Relaxed structures: P42/mnm ZnF2(101) on P63/mmc MoS2(0001)

2 cells of ZnF2(101) on 6 of MoS2(0001), with [10-1] along [1-100]; the film is strained by +1.7% and −2.4% in the plane and +0.3% along its normal. The learned potential PET-MAD placed the film on the substrate, for up to three pairs of terminations. DFT then relaxed up to 6 Å on each side of the interface, with the rest of the substrate held and the rest of the film rigid, and the same atoms of each slab alone.

The interface (56 F, 24 Mo, 48 S and 28 Zn atoms), relaxed in r2SCAN+rVV10:
156
Lattice="0 5.4989 0 -9.5243 0 0 0 0 56" pbc="T T F"
S -7.938 0.918 7.382
S -4.763 0.918 7.382
S -1.589 0.918 7.382
S -6.351 3.667 7.382
S -3.176 3.667 7.382
S -0.001 3.667 7.382
Mo -6.352 1.833 8.938
Mo -3.177 1.833 8.938
Mo -0.002 1.833 8.938
Mo -7.939 4.583 8.938
Mo -4.764 4.583 8.938
Mo -1.59 4.583 8.938
S -7.939 0.918 10.493
S -4.764 0.918 10.493
S -1.589 0.918 10.493
S -6.352 3.668 10.493
S -3.177 3.668 10.493
S -0.002 3.668 10.493
S -6.349 1.833 13.543
S -3.175 1.833 13.543
S 0 1.833 13.543
S -7.937 4.582 13.543
S -4.762 4.582 13.543
S -1.587 4.582 13.543
Mo -7.937 0.916 15.099
Mo -4.762 0.916 15.099
Mo -1.587 0.916 15.099
Mo -6.349 3.666 15.099
Mo -3.175 3.666 15.099
Mo 0 3.666 15.099
S -6.349 1.833 16.655
S -3.175 1.833 16.655
S 0 1.833 16.655
S -7.937 4.582 16.655
S -4.762 4.582 16.655
S -1.587 4.582 16.655
S -7.937 0.916 19.744
S -4.762 0.916 19.744
S -1.587 0.916 19.744
S -6.349 3.666 19.744
S -3.175 3.666 19.744
S 0 3.666 19.744
Mo -6.349 1.833 21.3
Mo -3.175 1.833 21.3
Mo 0 1.833 21.3
Mo -7.937 4.582 21.3
Mo -4.762 4.582 21.3
Mo -1.587 4.582 21.3
S -7.937 0.916 22.856
S -4.762 0.916 22.856
S -1.587 0.916 22.856
S -6.349 3.666 22.856
S -3.175 3.666 22.856
S 0 3.666 22.856
S -9.52 1.809 25.932
S -7.929 4.561 25.936
S -1.59 4.557 25.942
S -6.34 1.813 25.952
S -3.178 1.821 25.952
S -4.756 4.572 25.959
Mo -7.935 0.895 27.496
Mo -4.759 0.904 27.518
Mo -1.58 0.893 27.489
Mo -9.52 3.641 27.489
Mo -6.348 3.646 27.501
Mo -3.169 3.652 27.514
S -3.148 1.819 29.044
S -0.004 1.806 29.04
S -7.936 4.559 29.031
S -6.36 1.817 29.075
S -4.772 4.569 29.063
S -1.566 4.564 29.065
F -3.352 0.273 31.563
F -8.198 0.369 31.581
F -4.041 3.025 31.588
F -8.734 3.114 31.558
Zn -7.354 1.939 32.267
Zn -2.633 1.897 32.291
Zn -4.775 4.661 32.267
Zn -0.034 4.676 32.291
F -5.758 0.868 32.906
F -1.024 0.867 32.937
F -6.384 3.631 32.926
F -1.63 3.604 32.915
F -8.131 2.048 34.136
F -4.021 4.798 34.139
F -3.373 2.044 34.156
F -8.793 4.795 34.152
Zn -4.917 0.975 34.815
Zn -0.147 0.983 34.817
Zn -7.249 3.726 34.815
Zn -2.481 3.729 34.813
F -5.771 2.631 35.584
F -1.003 2.638 35.584
F -6.393 5.384 35.58
F -1.627 5.384 35.584
F -8.765 1.04 36.659
F -4.003 1.04 36.659
F -8.156 3.788 36.657
F -3.394 3.788 36.657
Zn -4.89 2.686 37.431
Zn -0.128 2.686 37.431
Zn -7.269 5.435 37.428
Zn -2.507 5.435 37.428
F -6.382 1.579 38.202
F -1.62 1.579 38.202
F -5.776 4.332 38.202
F -1.014 4.332 38.202
F -8.765 2.74 39.271
F -4.003 2.74 39.271
F -8.156 5.488 39.269
F -3.394 5.488 39.269
Zn -7.269 1.635 40.04
Zn -2.507 1.635 40.04
Zn -4.89 4.386 40.043
Zn -0.128 4.386 40.043
F -5.776 0.533 40.814
F -1.014 0.533 40.814
F -6.382 3.279 40.814
F -1.62 3.279 40.814
F -8.156 1.688 41.881
F -3.394 1.688 41.881
F -8.765 4.439 41.883
F -4.003 4.439 41.883
Zn -4.89 0.587 42.655
Zn -0.128 0.587 42.655
Zn -7.269 3.335 42.652
Zn -2.507 3.335 42.652
F -5.776 2.232 43.426
F -1.014 2.232 43.426
F -6.382 4.978 43.426
F -1.62 4.978 43.426
F -8.771 0.64 44.5
F -4.009 0.64 44.5
F -8.149 3.387 44.498
F -3.387 3.387 44.498
Zn -4.857 2.292 45.274
Zn -0.095 2.292 45.274
Zn -7.304 5.04 45.272
Zn -2.542 5.04 45.272
F -6.39 1.205 45.948
F -1.628 1.205 45.948
F -5.77 3.956 45.948
F -1.008 3.956 45.948
F -8.75 2.415 47.159
F -3.988 2.415 47.159
F -8.171 5.163 47.158
F -3.408 5.163 47.158
Zn -7.135 1.333 47.809
Zn -2.373 1.333 47.809
Zn -5.026 4.085 47.81
Zn -0.264 4.085 47.81
F -5.797 0.155 48.587
F -1.035 0.155 48.587
F -6.364 2.904 48.583
F -1.602 2.904 48.583

The strained slab of P42/mnm ZnF2(101) alone (56 F and 28 Zn atoms), relaxed in r2SCAN+rVV10:
84
Lattice="0 5.4989 0 -9.5243 0 0 0 0 30.24" pbc="T T F"
F -8.172 0.361 6.574
F -3.411 0.361 6.578
F -8.741 3.111 6.577
F -3.979 3.111 6.576
Zn -7.401 1.929 7.349
Zn -2.639 1.931 7.351
Zn -9.511 4.68 7.352
Zn -4.749 4.678 7.353
F -5.788 0.846 8.003
F -1.027 0.846 8.004
F -6.363 3.593 8.004
F -1.601 3.596 8.002
F -8.147 2.053 9.214
F -3.386 2.054 9.214
F -8.767 4.804 9.215
F -4.005 4.804 9.215
Zn -4.918 0.969 9.891
Zn -0.157 0.969 9.891
Zn -7.235 3.717 9.89
Zn -2.473 3.717 9.89
F -5.767 2.618 10.665
F -1.006 2.618 10.665
F -6.387 5.368 10.663
F -1.628 5.369 10.661
F -8.763 1.028 11.739
F -4.001 1.028 11.739
F -8.154 3.776 11.737
F -3.392 3.776 11.737
Zn -4.888 2.674 12.511
Zn -0.126 2.674 12.511
Zn -7.268 5.422 12.508
Zn -2.505 5.422 12.508
F -6.38 1.567 13.281
F -1.618 1.567 13.281
F -5.774 4.319 13.282
F -1.012 4.319 13.282
F -8.154 5.475 14.349
F -3.392 5.475 14.349
F -8.763 2.727 14.351
F -4.001 2.727 14.351
Zn -7.268 1.623 15.12
Zn -2.505 1.623 15.12
Zn -4.888 4.373 15.123
Zn -0.126 4.373 15.123
F -5.774 0.52 15.894
F -1.012 0.52 15.894
F -6.38 3.266 15.893
F -1.618 3.266 15.893
F -8.154 1.676 16.961
F -3.392 1.676 16.961
F -8.763 4.426 16.963
F -4.001 4.426 16.963
Zn -4.888 0.574 17.735
Zn -0.126 0.574 17.735
Zn -7.268 3.322 17.732
Zn -2.505 3.322 17.732
F -5.774 2.22 18.506
F -1.012 2.22 18.506
F -6.38 4.965 18.505
F -1.618 4.965 18.505
F -8.769 0.628 19.58
F -4.007 0.628 19.58
F -8.147 3.374 19.578
F -3.385 3.374 19.578
Zn -4.855 2.279 20.353
Zn -0.093 2.279 20.353
Zn -7.302 5.027 20.351
Zn -2.539 5.027 20.351
F -6.388 1.192 21.027
F -1.626 1.192 21.027
F -5.768 3.944 21.027
F -1.006 3.944 21.027
F -8.748 2.402 22.239
F -3.986 2.402 22.239
F -8.169 5.15 22.238
F -3.406 5.15 22.238
Zn -7.133 1.321 22.889
Zn -2.371 1.321 22.889
Zn -5.024 4.073 22.89
Zn -0.262 4.073 22.89
F -5.795 0.142 23.666
F -1.033 0.142 23.666
F -6.362 2.892 23.663
F -1.6 2.892 23.663
